Relaxed surfaces of CuZnGe2Hf2 (Immm)

Miller indices refer to the conventional cell with roughly a = 3.8 Å, b = 3.8 Å, c = 13.7 Å. A slab's termination, or an adsorbate's site, needn't be the most stable one. Unless it was free, the lattice is the bulk crystal's, which may come from another functional.

A (001) slab (2 Cu, 4 Ge, 4 Hf and 2 Zn atoms), relaxed in r2SCAN with the first 6 atoms held:
12
Lattice="3.759 0 0 0 3.8211 0 0 0 26.8066" pbc="T T F"
Zn 1.88 0 6.208
Cu 0 1.911 6.399
Ge 1.88 1.911 8.014
Hf 0 0 8.552
Hf 1.88 1.911 10.772
Ge 0 0 11.249
Cu 1.88 0 13.063
Zn 0 1.911 13.065
Ge 0 0 14.877
Hf 1.88 1.911 15.358
Hf 0 0 17.594
Ge 1.88 1.911 18.117

A (001) slab with H added as an adsorbate (8 Cu, 16 Ge, 1 H, 16 Hf and 8 Zn atoms), relaxed in r2SCAN with the first 24 atoms held:
49
Lattice="0 7.6422 0 -7.518 -3.8211 0 0 0 26.8066" pbc="T T F"
Ge -5.639 -1.911 6.199
Ge -5.639 1.911 6.199
Ge -1.88 1.911 6.199
Ge -1.88 5.732 6.199
Hf -3.759 0 6.724
Hf 0 0 6.724
Hf -3.759 3.821 6.724
Hf 0 3.821 6.724
Hf -5.639 -1.911 8.956
Hf -5.639 1.911 8.956
Hf -1.88 1.911 8.956
Hf -1.88 5.732 8.956
Ge -3.759 0 9.441
Ge 0 0 9.441
Ge -3.759 3.821 9.441
Ge 0 3.821 9.441
Zn -3.759 -1.911 11.249
Cu -5.639 0 11.249
Cu -1.88 0 11.249
Zn -3.759 1.911 11.249
Zn 0 1.911 11.249
Cu -5.639 3.821 11.249
Cu -1.88 3.821 11.249
Zn 0 5.732 11.249
Ge -3.758 -0.002 13.05
Ge -0.002 0.007 13.069
Ge -3.758 3.823 13.05
Ge -0.002 3.814 13.069
Hf -5.642 1.911 13.513
Hf -1.877 5.732 13.527
Hf -5.637 -1.911 13.569
Hf -1.883 1.911 13.584
Hf -7.516 -3.808 15.793
Hf -7.516 -0.013 15.793
Hf -3.767 0.003 15.754
Hf -3.767 3.818 15.754
Ge -5.649 1.911 16.208
Ge -1.886 5.732 16.241
Ge -5.621 -1.911 16.335
Ge -1.908 1.911 16.377
Cu -7.51 -1.911 17.914
Cu -3.736 5.732 17.902
Cu -0.049 5.732 17.906
Cu -3.842 1.911 18.007
Zn -1.916 -0.072 18.121
Zn -1.916 3.893 18.121
Zn -5.62 0.12 18.152
Zn -5.62 3.701 18.152
H -5.084 1.911 19.093

A (001) slab with H added as an adsorbate (8 Cu, 16 Ge, 1 H, 16 Hf and 8 Zn atoms), relaxed in r2SCAN with the first 24 atoms held:
49
Lattice="0 7.6422 0 -7.518 -3.8211 0 0 0 26.8066" pbc="T T F"
Ge -5.639 -1.911 6.199
Ge -5.639 1.911 6.199
Ge -1.88 1.911 6.199
Ge -1.88 5.732 6.199
Hf -3.759 0 6.724
Hf 0 0 6.724
Hf -3.759 3.821 6.724
Hf 0 3.821 6.724
Hf -5.639 -1.911 8.956
Hf -5.639 1.911 8.956
Hf -1.88 1.911 8.956
Hf -1.88 5.732 8.956
Ge -3.759 0 9.441
Ge 0 0 9.441
Ge -3.759 3.821 9.441
Ge 0 3.821 9.441
Zn -3.759 -1.911 11.249
Cu -5.639 0 11.249
Cu -1.88 0 11.249
Zn -3.759 1.911 11.249
Zn 0 1.911 11.249
Cu -5.639 3.821 11.249
Cu -1.88 3.821 11.249
Zn 0 5.732 11.249
Ge -0.002 -0.001 13.049
Ge -7.516 -0.001 13.054
Ge -3.757 0.007 13.063
Ge -3.756 3.815 13.069
Hf -5.634 -1.912 13.527
Hf -1.881 5.729 13.524
Hf -5.639 1.913 13.568
Hf -1.876 1.912 13.585
Hf -7.516 -3.818 15.747
Hf -7.507 -0.013 15.76
Hf -3.752 0.027 15.778
Hf -3.756 3.818 15.797
Ge -5.621 -1.908 16.235
Ge -1.872 5.728 16.232
Ge -5.658 1.929 16.329
Ge -1.845 1.906 16.382
Cu -3.706 -1.864 17.902
Cu -3.768 1.952 17.911
Cu -0.033 5.707 17.897
Cu -7.406 -1.872 18.023
Zn -1.819 -0.085 18.124
Zn -5.624 -0.016 18.09
Zn -1.861 3.887 18.128
Zn -5.635 3.953 18.18
H -6.315 -2.391 19.181
